Relaxed crystal structures

Si2Se (Imma), relaxed in r2SCAN:
{"group": "Imma", "cell": {"a": 3.92, "b": 3.599, "c": 21.382}, "sites": [["Si", "4e", 0, 0.25, 0.0338], ["Si", "4e", 0, 0.25, 0.4046], ["Se", "4e", 0, 0.25, 0.6636]]}
